Relaxed structures from a DFT study of an ordered monolayer of the silanetriol C11H27NO3Si (O-H* + R-Si(OH)3 → O-Si(OH)2R* + H2O, R = 11-aminoundecyl) on α-cristobalite SiO2(101) with 4.9 single silanols per nm²

They can include metastable forms, forms that only their symmetry keeps from distorting, and reference structures, such as a clean host or a free molecule. Many lattices were held, and may come from another functional. Learned potentials proposed many of the starting structures, and made any amorphous part.

A free molecule (11 C, 27 H, 1 N, 3 O and 1 Si atoms), relaxed in rev-vdW-DF2:
43
pbc="F F F"
O 0.906 -1.224 -7.338
Si -0.086 0.083 -7.14
O 0.942 1.38 -7.302
O -1.278 0.066 -8.283
C -0.967 0.048 -5.503
C -0.031 0.095 -4.285
C -0.773 0.018 -2.949
C 0.157 0.065 -1.737
C -0.579 -0.02 -0.4
C 0.352 0.023 0.812
C -0.385 -0.056 2.149
C 0.544 -0.02 3.362
C -0.196 -0.089 4.697
C 0.735 -0.058 5.909
C -0.011 -0.126 7.237
N 0.929 -0.064 8.364
H 1.861 -1.053 -7.361
H 0.564 2.273 -7.31
H -1.021 -0.105 -9.204
H -1.686 0.888 -5.465
H -1.581 -0.871 -5.473
H 0.572 1.021 -4.313
H 0.692 -0.739 -4.343
H -1.37 -0.913 -2.919
H -1.5 0.85 -2.888
H 0.752 0.997 -1.768
H 0.887 -0.764 -1.805
H -1.308 0.81 -0.331
H -1.175 -0.952 -0.37
H 1.077 -0.811 0.745
H 0.951 0.952 0.78
H -0.989 -0.982 2.18
H -1.107 0.781 2.217
H 1.262 -0.86 3.297
H 1.153 0.904 3.329
H -0.809 -1.01 4.726
H -0.908 0.755 4.762
H 1.349 0.859 5.895
H 1.443 -0.907 5.848
H -0.655 -1.033 7.242
H -0.688 0.741 7.319
H 1.544 -0.881 8.361
H 0.432 -0.072 9.256

A free molecule (11 C, 27 H, 1 N, 3 O and 1 Si atoms), relaxed in rev-vdW-DF2:
43
pbc="F F F"
O 1.438 1.553 -7.094
Si 0.368 0.293 -7.1
O 1.191 -1.138 -7.191
O -0.573 0.578 -8.439
C -0.611 0.197 -5.523
C 0.251 0.2 -4.249
C -0.575 0.127 -2.964
C 0.277 0.113 -1.696
C -0.545 0.039 -0.41
C 0.307 0.001 0.858
C -0.517 -0.073 2.143
C 0.333 -0.129 3.412
C -0.493 -0.205 4.696
C 0.356 -0.266 5.966
C -0.482 -0.345 7.247
N 0.262 -0.404 8.508
H 1.272 2.27 -7.725
H 1.94 -1.195 -7.805
H -1.205 -0.102 -8.72
H -1.319 1.046 -5.504
H -1.232 -0.718 -5.551
H 0.952 -0.653 -4.279
H 0.876 1.11 -4.23
H -1.208 -0.781 -2.99
H -1.273 0.985 -2.93
H 0.973 -0.746 -1.734
H 0.913 1.019 -1.673
H -1.231 0.907 -0.364
H -1.192 -0.858 -0.441
H 0.989 -0.869 0.812
H 0.956 0.897 0.891
H -1.173 -0.963 2.105
H -1.193 0.801 2.195
H 1.009 -1.004 3.36
H 0.99 0.761 3.452
H -1.167 0.67 4.748
H -1.151 -1.094 4.653
H 1.01 0.625 6.018
H 1.029 -1.143 5.921
H -1.157 0.528 7.296
H -1.136 -1.234 7.201
H 0.861 0.419 8.61
H 0.881 -1.218 8.521

A free molecule (11 C, 27 H, 1 N, 3 O and 1 Si atoms), relaxed in rev-vdW-DF2:
43
pbc="F F F"
O 0.822 0.576 8.466
Si -0.142 0.276 7.159
O -0.83 -1.234 7.212
O -1.267 1.477 7.32
C 0.771 0.325 5.535
C -0.12 0.15 4.294
C 0.659 0.2 2.979
C -0.222 0.032 1.742
C 0.557 0.085 0.428
C -0.323 -0.085 -0.811
C 0.455 -0.024 -2.125
C -0.427 -0.198 -3.361
C 0.346 -0.131 -4.679
C -0.542 -0.318 -5.908
C 0.227 -0.241 -7.223
N -0.673 -0.467 -8.361
H 1.548 -0.043 8.641
H -1.381 -1.453 7.982
H -2.002 1.488 6.688
H 1.312 1.287 5.479
H 1.547 -0.463 5.545
H -0.895 0.941 4.277
H -0.662 -0.811 4.361
H 1.204 1.161 2.915
H 1.434 -0.59 2.988
H -0.764 -0.93 1.807
H -0.998 0.821 1.737
H 1.335 -0.702 0.433
H 1.098 1.048 0.363
H -0.858 -1.051 -0.748
H -1.105 0.698 -0.813
H 0.988 0.944 -2.19
H 1.239 -0.805 -2.123
H -0.957 -1.167 -3.298
H -1.214 0.58 -3.361
H 1.136 -0.906 -4.677
H 0.871 0.84 -4.744
H -1.06 -1.291 -5.859
H -1.334 0.456 -5.908
H 0.996 -1.033 -7.242
H 0.769 0.729 -7.267
H -0.161 -0.443 -9.244
H -1.379 0.271 -8.408

A free molecule (11 C, 27 H, 1 N, 3 O and 1 Si atoms), relaxed in rev-vdW-DF2:
43
pbc="F F F"
O 1.4 1.27 -7.249
Si 0.349 0 -7.126
O 1.394 -1.275 -7.253
O -0.791 0.004 -8.33
C -0.63 0 -5.538
C 0.231 0 -4.265
C -0.596 0 -2.977
C 0.258 -0.002 -1.71
C -0.562 -0.001 -0.42
C 0.295 -0.002 0.846
C -0.52 -0.001 2.139
C 0.345 0 3.399
C -0.462 0 4.698
C 0.409 0 5.954
C -0.401 0.003 7.254
N 0.369 0.003 8.501
H 1.024 2.164 -7.269
H 1.013 -2.167 -7.27
H -0.479 0.002 -9.25
H -1.302 0.878 -5.543
H -1.301 -0.879 -5.542
H 0.898 0.881 -4.268
H 0.9 -0.879 -4.267
H -1.262 -0.884 -2.973
H -1.262 0.883 -2.972
H 0.926 0.881 -1.718
H 0.923 -0.886 -1.719
H -1.227 0.884 -0.409
H -1.23 -0.883 -0.41
H 0.963 0.88 0.835
H 0.96 -0.887 0.835
H -1.186 -0.885 2.153
H -1.185 0.883 2.151
H 1.01 0.884 3.384
H 1.011 -0.883 3.385
H -1.128 -0.883 4.714
H -1.128 0.884 4.713
H 1.073 -0.885 5.944
H 1.074 0.885 5.943
H -1.064 0.886 7.271
H -1.067 -0.878 7.271
H 0.981 0.821 8.544
H 0.978 -0.819 8.544

A slab (22 C, 54 H, 2 N, 20 O and 10 Si atoms), relaxed in rev-vdW-DF2 with the first 10 atoms held:
108
Lattice="3.7273 -3.173 0 5.4021 6.3459 0 0 0 48" pbc="T T F"
H 7.08 2.814 1
H 1.73 0.184 1.474
O 5.86 1.102 2.332
Si 6.589 2.542 2.355
Si 2.254 0.294 2.843
O 5.539 3.691 2.774
O 3.727 -0.357 2.898
Si 5.232 0.017 3.345
O 2.383 1.84 3.29
O 7.806 2.577 3.414
O 1.287 -0.49 3.887
Si 5.384 4.895 3.854
O 5.23 0.547 4.9
O 5.19 4.29 5.334
Si 5.028 0.108 6.46
O 4.473 -1.423 6.617
O 1.871 -1.444 6.926
Si 5.688 4.593 6.854
O 3.931 1.063 7.199
O 6.438 0.243 7.261
O 8.636 2.71 7.446
Si 3.258 -2.019 7.537
O 5.322 3.25 7.68
Si 3.893 2.518 7.925
O 3.456 -1.609 9.114
O 3.702 2.356 9.538
H 1.322 0.751 9.867
H 6.52 3.313 9.969
O 6.38 4.295 10.026
H 4.684 4.881 10.109
H 4.71 0.976 10.225
O 7.428 1.733 10.268
Si 2.395 -1.25 10.372
O 2.017 0.334 10.422
O 5.227 0.304 10.728
Si 3.13 3.408 10.722
H 3.862 -2.539 11.872
C 3.081 -1.774 12.015
H 4.665 2.26 12.261
C 3.757 2.875 12.398
H 3.593 -0.906 12.465
H 6.881 3.181 12.467
H 2.384 1.23 12.763
H 4.094 3.797 12.911
C 7.396 4.028 12.955
H 6.615 4.795 13.127
C 2.755 2.125 13.292
H 5.594 -0.41 13.46
H 8.794 2.862 14.113
C 7.95 3.555 14.297
H 4.21 1.051 14.487
C 3.335 1.712 14.647
H 6.487 1.994 14.584
H 2.977 -1.934 14.852
H 1.906 0.123 14.977
H 3.723 2.604 15.176
C 6.902 2.85 15.152
H 6.047 3.533 15.328
C 2.31 0.996 15.528
H 1.445 1.668 15.694
H 4.58 4.86 16.314
C 7.438 2.351 16.491
H 3.712 -0.146 16.723
H 6.011 0.746 16.727
C 2.849 0.53 16.881
H 7.828 3.206 17.077
H 1.394 -1.047 17.155
C 6.391 1.605 17.312
H 3.245 1.398 17.442
H 5.518 2.267 17.475
C 1.796 -0.188 17.726
H 0.935 0.491 17.888
H 4.044 3.608 18.5
C 6.909 1.111 18.661
H 3.171 -1.357 18.923
H 5.444 -0.461 18.902
C 2.309 -0.679 19.08
H 7.304 1.968 19.241
H 6.25 4.089 19.321
C 5.845 0.391 19.484
H 4.987 1.074 19.644
H 2.703 0.178 19.66
C 6.646 4.944 19.903
H 5.785 5.623 20.059
H 3.464 2.361 20.673
C 2.623 3.062 20.836
H 4.824 -1.624 21.079
H 7.993 3.748 21.099
C 7.147 4.445 21.259
H 6.773 0.736 21.409
H 5.657 2.894 21.512
C 5.264 -0.793 21.664
H 2.161 -1.054 21.838
H 4.437 -0.083 21.852
C 6.064 3.752 22.082
H 5.214 4.442 22.241
H 2.835 1.094 22.814
C 2.036 1.846 23
H 0.466 0.541 23.3
H 7.393 2.551 23.293
C 6.554 3.268 23.442
H 2.511 2.661 23.575
N 4.645 -1.856 23.796
H 5.096 1.847 23.779
H 6.97 4.122 24.007
N 5.443 2.704 24.221
H 1.262 0.928 24.678
H 5.763 2.436 25.155

A slab (22 C, 54 H, 2 N, 20 O and 10 Si atoms), relaxed in rev-vdW-DF2 with the first 10 atoms held:
108
Lattice="3.7273 -3.173 0 5.4021 6.3459 0 0 0 48" pbc="T T F"
H 7.08 2.814 1
H 1.73 0.184 1.474
O 5.86 1.102 2.332
Si 6.589 2.542 2.355
Si 2.254 0.294 2.843
O 5.539 3.691 2.774
O 3.727 -0.357 2.898
Si 5.232 0.017 3.345
O 2.383 1.84 3.29
O 7.806 2.577 3.414
O 1.288 -0.494 3.894
Si 5.38 4.89 3.868
O 5.232 0.631 4.85
O 5.205 4.303 5.373
Si 4.761 0.569 6.4
O 4.031 -0.83 6.746
O 3.738 1.797 6.695
Si 5.9 4.552 6.83
O 7.375 3.886 6.883
O 0.669 -0.217 7.19
O 6.06 0.751 7.365
Si 3.434 -2.114 7.526
Si 3.564 2.963 7.822
O 4.923 3.854 7.938
O 3.384 -1.859 9.147
O 3.182 2.32 9.264
O 6.985 2.754 9.722
H 5.84 4.598 9.744
H 5.305 0.131 9.884
H 6.422 2.028 10.101
Si 8.387 3.345 10.32
O 5.887 5.397 10.315
O 5.18 0.934 10.431
H 2.019 -0.041 10.596
Si 3.694 1.619 10.689
O 2.586 0.541 11.155
H 4.613 3.688 11.553
C 3.964 2.906 11.991
C 8.17 3.915 12.08
H 7.364 4.666 12.094
H 2.991 3.393 12.179
H 4.452 -1.104 12.419
H 7.734 3.009 12.557
C 3.954 -1.951 12.923
H 0.988 0.426 12.991
H 5.546 1.942 13.145
C 4.578 2.448 13.323
H 5.433 4.385 13.743
H 3.922 1.702 13.81
C 3.555 -1.518 14.334
H 2.839 -0.675 14.27
C 4.795 3.639 14.259
H 3.821 4.139 14.431
H 5.326 -0.312 14.635
H 3.018 -2.344 14.842
C 4.767 -1.106 15.171
H 1.736 1.207 15.247
H 6.398 2.789 15.439
C 5.425 3.293 15.605
H 6.259 5.262 15.926
H 4.786 2.564 16.142
H 3.74 0.256 16.5
C 5.638 4.529 16.479
C 4.423 -0.613 16.576
H 4.662 5.025 16.651
H 6.232 0.546 16.835
H 3.86 -1.399 17.116
C 5.655 -0.218 17.392
H 2.598 2.077 17.488
H 7.27 3.737 17.655
C 6.294 4.232 17.826
H 1.718 -0.135 18.113
H 5.675 3.505 18.387
C 1.103 -0.863 18.677
H 4.648 1.189 18.687
C 5.325 0.316 18.785
H 5.528 5.977 18.849
H 7.131 1.485 19.02
H 4.757 -0.45 19.348
C 6.56 0.726 19.589
H 3.506 3.025 19.694
H 2.738 -1.652 19.847
C 1.766 -1.151 20.022
H 2.631 0.81 20.314
H 6.549 4.473 20.589
C 1.992 0.099 20.872
H 5.544 2.141 20.867
H 1.024 0.615 21.029
C 6.227 1.276 20.976
H 8.007 2.485 21.216
H 5.665 0.512 21.548
C 7.461 1.699 21.773
H 4.432 4.02 21.871
H 3.577 -0.765 22.071
C 2.631 -0.211 22.225
H 3.629 1.685 22.492
H 1.957 -0.875 22.802
C 2.931 1.035 23.05
H 6.385 3.042 23.087
H 1.997 1.621 23.193
C 7.123 2.214 23.169
H 8.744 3.452 23.464
H 6.632 1.408 23.744
N 8.349 2.606 23.889
N 3.584 0.666 24.317
H 3.849 1.505 24.838
H 2.923 0.152 24.908
H 8.122 2.86 24.854

A slab (22 C, 54 H, 2 N, 20 O and 10 Si atoms), relaxed in rev-vdW-DF2 with the first 10 atoms held:
108
Lattice="3.7273 -3.173 0 5.4021 6.3459 0 0 0 48" pbc="T T F"
H 7.08 2.814 1
H 1.73 0.184 1.474
O 5.86 1.102 2.332
Si 6.589 2.542 2.355
Si 2.254 0.294 2.843
O 5.539 3.691 2.774
O 3.727 -0.357 2.898
Si 5.232 0.017 3.345
O 2.383 1.84 3.29
O 7.806 2.577 3.414
O 1.29 -0.496 3.897
Si 5.379 4.892 3.866
O 5.254 0.609 4.86
O 5.18 4.322 5.374
Si 4.77 0.51 6.404
O 4.035 -0.893 6.721
O 3.744 1.737 6.69
Si 5.872 4.537 6.834
O 7.348 3.869 6.857
O 0.626 -0.249 7.271
O 6.047 0.662 7.409
Si 3.39 -2.132 7.536
Si 3.576 2.887 7.831
O 4.927 3.79 7.931
O 3.269 -1.804 9.14
O 3.343 2.163 9.268
O 7.17 2.528 9.715
H 5.513 4.897 9.677
H 4.624 0.616 9.905
H 6.412 1.99 10.062
Si 7.557 4.017 10.287
O 6.285 5.085 10.254
O 5.38 0.636 10.527
H 1.464 0.478 10.656
Si 2.645 2.493 10.747
O 1.888 1.149 11.239
H 4.487 3.851 11.572
C 3.9 3.019 12.005
H 4.602 2.175 12.119
H 8.98 3.239 12.111
C 8.1 3.899 12.065
H 3.658 -0.527 12.416
H 7.268 3.312 12.514
C 2.928 -1.189 12.911
H 1.994 -0.605 12.977
H 6.426 1.133 13.297
C 3.383 3.441 13.39
H 2.79 2.623 13.844
H 5.171 4.576 13.81
H 4.386 -2.051 14.255
C 3.426 -1.502 14.322
C 4.547 3.811 14.313
H 5.198 2.923 14.439
H 4.283 0.462 14.62
H 2.713 -2.181 14.831
C 3.616 -0.238 15.163
H 2.643 0.285 15.258
H 7.202 2.04 15.563
C 4.136 4.333 15.688
H 5.96 5.455 15.981
H 3.537 3.568 16.218
H 5.164 -1.015 16.457
C 5.342 4.727 16.542
C 4.189 -0.496 16.555
H 5.985 3.838 16.697
H 5.007 1.49 16.806
H 3.526 -1.193 17.105
C 4.378 0.78 17.377
H 3.397 1.279 17.507
H 8.049 3.035 17.742
C 4.973 5.325 17.899
H 1.401 0.106 18.135
H 4.368 4.597 18.474
H 5.988 0.039 18.616
C 0.79 -0.608 18.721
C 5.008 0.541 18.749
H 6.836 4.852 18.89
H 5.82 2.533 18.969
H 4.379 -0.165 19.326
C 5.205 1.824 19.556
H 4.224 2.319 19.7
H 3.524 -2.264 19.897
C 0.434 0.019 20.068
H 2.276 1.129 20.298
H 5.22 5.655 20.653
H 6.839 1.098 20.772
C 1.656 0.425 20.889
C 5.861 1.599 20.919
H 2.291 -0.467 21.059
H 6.676 3.593 21.107
H 5.244 0.896 21.511
C 6.071 2.89 21.711
H 5.096 3.387 21.883
H 4.416 -1.208 22.062
C 1.309 1.063 22.233
H 3.171 2.144 22.426
H 0.692 0.37 22.836
H 7.721 2.138 22.887
C 2.552 1.462 23.038
C 6.767 2.673 23.06
H 3.173 0.561 23.211
H 2.143 -1.774 23.261
H 6.156 2.009 23.695
N 7.059 3.88 23.838
H 5.519 -0.21 24.233
H 6.195 4.316 24.172
N 2.328 2.098 24.336
H 1.785 1.488 24.953

A slab (11 C, 29 H, 1 N, 18 O and 9 Si atoms), relaxed in rev-vdW-DF2 with the first 10 atoms held:
68
Lattice="3.7273 -3.173 0 5.4021 6.3459 0 0 0 48" pbc="T T F"
H 7.08 2.814 1
H 1.73 0.184 1.474
O 5.86 1.102 2.332
Si 6.589 2.542 2.355
Si 2.254 0.294 2.843
O 5.539 3.691 2.774
O 3.727 -0.357 2.898
Si 5.232 0.017 3.345
O 2.383 1.84 3.29
O 7.806 2.577 3.414
O 1.285 -0.494 3.897
Si 5.379 4.884 3.866
O 5.233 0.678 4.839
O 5.205 4.241 5.351
Si 4.75 0.447 6.374
O 4.05 -1.018 6.453
O 3.68 1.578 6.845
Si 5.899 4.408 6.819
O 7.374 3.722 6.873
O 0.708 -0.36 7.165
Si 3.476 -2.231 7.365
O 6.029 0.583 7.372
Si 3.539 2.833 7.889
O 4.921 3.701 7.907
O 3.56 -1.889 8.945
O 3.136 2.377 9.404
H 1.365 0.094 9.495
H 3.663 1.643 9.84
H 5.274 -0.054 10.162
Si 3.221 -1.045 10.333
O 1.73 -0.393 10.258
O 4.34 0.193 10.385
H 8.073 2.379 10.759
H 6.721 3.21 11.552
C 7.786 2.93 11.675
C 3.245 -2.147 11.814
H 3.533 3.367 11.906
H 4.287 -2.428 12.033
H 2.894 -1.543 12.672
C 7.048 0.764 12.831
H 5.986 1.077 12.761
C 7.941 2.002 12.88
H 5.274 4.863 12.954
H 2.723 1.221 13.144
H 7.729 2.571 13.807
H 5.241 -0.991 14.009
C 3.504 3.025 14.043
C 2.561 1.824 14.061
H 4.553 2.671 14.08
H 1.873 -0.831 14.385
H 3.36 3.617 14.97
C 1.764 -0.25 15.321
H 0.722 0.125 15.319
H 3.772 0.554 15.327
C 2.731 0.934 15.292
H 6.564 3.421 15.504
H 2.596 1.542 16.208
H 3.021 -1.529 16.528
C 1.967 -1.188 16.512
C 6.444 3.942 16.475
H 5.387 4.27 16.515
H 5.886 1.297 16.66
H 1.814 -0.629 17.455
N 5.864 1.732 17.588
H 7.76 2.62 17.566
C 6.701 2.937 17.602
H 4.886 1.977 17.766
H 6.564 3.429 18.581

A slab (11 C, 29 H, 1 N, 18 O and 9 Si atoms), relaxed in rev-vdW-DF2 with the first 10 atoms held:
68
Lattice="3.7273 -3.173 0 5.4021 6.3459 0 0 0 48" pbc="T T F"
H 7.08 2.814 1
H 1.73 0.184 1.474
O 5.86 1.102 2.332
Si 6.589 2.542 2.355
Si 2.254 0.294 2.843
O 5.539 3.691 2.774
O 3.727 -0.357 2.898
Si 5.232 0.017 3.345
O 2.383 1.84 3.29
O 7.806 2.577 3.414
O 1.288 -0.501 3.898
Si 5.375 4.888 3.864
O 5.282 0.631 4.861
O 5.14 4.279 5.352
O 3.93 -1.06 6.362
Si 4.701 0.366 6.356
O 3.672 1.566 6.746
Si 5.808 4.444 6.829
O 7.258 3.714 6.853
O 0.581 -0.341 7.249
Si 3.345 -2.201 7.368
O 5.888 0.395 7.486
Si 3.514 2.746 7.856
O 4.817 3.713 7.899
O 3.277 -1.641 8.879
O 3.316 2.155 9.381
H 4.11 1.91 9.895
H 2.067 1.208 10.03
H 7.813 2.113 10.338
Si 3.586 -2.058 10.463
O 1.427 0.619 10.513
H 5.911 3.731 10.66
C 7.89 2.924 11.086
H 2.617 -0.213 11.258
O 3.48 -0.703 11.367
C 6.494 3.386 11.536
H 5.591 1.405 11.649
H 8.419 2.485 11.954
H 3.712 3.055 11.964
H 6.595 4.267 12.198
C 5.72 2.301 12.292
C 4.358 2.757 12.814
H 5.396 -0.815 13.048
H 3.656 0.739 13.079
H 6.337 1.957 13.144
H 4.49 3.676 13.419
C 3.638 1.688 13.638
H 1.435 0.021 13.903
H 3.189 -1.577 14.024
C 2.19 2.043 13.97
C 1.416 0.884 14.6
H 4.201 1.497 14.57
H 5.887 -0.256 14.65
H 8.282 2.407 14.8
C 3.696 -1.942 14.937
H 6.343 3.992 15.04
H 1.936 0.54 15.515
C 8.309 3.238 15.534
H 3.684 -1.094 15.65
H 6.075 1.621 15.819
C 6.885 3.616 15.93
H 4.225 3.237 16.156
H 8.839 2.841 16.419
C 6.099 2.465 16.547
H 6.907 4.451 16.653
N 4.766 2.916 16.964
H 6.63 2.091 17.439
H 4.235 2.153 17.391

A slab (11 C, 29 H, 1 N, 18 O and 9 Si atoms), relaxed in rev-vdW-DF2 with the first 10 atoms held:
68
Lattice="3.7273 -3.173 0 5.4021 6.3459 0 0 0 48" pbc="T T F"
H 7.08 2.814 1
H 1.73 0.184 1.474
O 5.86 1.102 2.332
Si 6.589 2.542 2.355
Si 2.254 0.294 2.843
O 5.539 3.691 2.774
O 3.727 -0.357 2.898
Si 5.232 0.017 3.345
O 2.383 1.84 3.29
O 7.806 2.577 3.414
O 1.284 -0.493 3.897
Si 5.378 4.886 3.864
O 5.239 0.66 4.846
O 5.209 4.249 5.35
Si 4.868 0.429 6.413
O 4.22 -1.05 6.572
O 7.483 3.722 6.677
Si 5.996 4.377 6.772
O 3.791 1.53 6.93
O 0.784 -0.404 7.198
O 6.212 0.603 7.316
Si 3.526 -2.282 7.357
Si 3.677 2.837 7.909
O 5.103 3.629 7.903
O 3.362 -2.042 8.946
H 1.347 -0.185 9.37
O 3.362 2.421 9.455
H 2.463 2.67 9.818
H 4.242 0.939 10.029
O 1.849 -0.235 10.204
O 4.54 0.004 10.187
Si 3.261 -1.065 10.281
H 7.825 2.47 11.173
H 5.866 3.97 11.447
C 3.355 -2.017 11.857
H 4.399 -2.356 11.955
H 5.452 1.581 12.132
C 7.793 3.145 12.05
C 6.347 3.547 12.349
H 3.548 3.197 12.51
H 3.191 -1.28 12.666
C 5.52 2.381 12.894
H 8.163 2.544 12.9
H 6.354 4.362 13.1
H 3.171 0.836 13.174
C 4.117 2.768 13.357
H 6.065 1.934 13.747
H 5.119 -0.653 13.794
C 3.336 1.601 13.959
H 4.198 3.572 14.115
H 1.101 0.045 14.311
C 1.99 1.998 14.56
H 3.946 1.113 14.74
H 2.98 -1.482 14.807
C 1.199 0.81 15.108
H 8.085 2.382 15.278
H 5.891 -0.445 15.375
C 3.532 -1.999 15.613
H 6.196 4.014 15.585
H 1.774 0.33 15.921
H 5.73 1.722 16.105
C 8.111 3.145 16.081
H 3.618 -1.264 16.437
C 6.672 3.515 16.448
N 5.798 2.411 16.859
H 8.597 2.66 16.948
H 6.682 4.262 17.263
H 6.207 1.915 17.657

A slab (4 H, 16 O and 8 Si atoms), relaxed in rev-vdW-DF2 with the first 10 atoms held:
28
Lattice="3.7273 -3.173 0 5.4021 6.3459 0 0 0 48" pbc="T T F"
H 7.08 2.814 1
H 1.73 0.184 1.474
O 5.86 1.102 2.332
Si 6.589 2.542 2.355
Si 2.254 0.294 2.843
O 5.539 3.691 2.774
O 3.727 -0.357 2.898
Si 5.232 0.017 3.345
O 2.383 1.84 3.29
O 7.806 2.577 3.414
O 1.287 -0.498 3.895
Si 5.378 4.886 3.879
O 5.24 0.669 4.835
O 5.177 4.308 5.39
O 3.747 -0.983 6.272
Si 4.537 0.446 6.278
O 3.508 1.668 6.59
Si 5.643 4.527 6.944
O 7.114 3.896 7.221
O 0.388 -0.239 7.308
Si 3.265 -2.032 7.439
O 5.69 0.491 7.433
Si 3.279 2.767 7.781
O 4.569 3.756 7.901
O 3.512 -1.33 8.905
H 4.438 -1.361 9.234
O 2.891 2.002 9.185
H 3.27 1.116 9.347
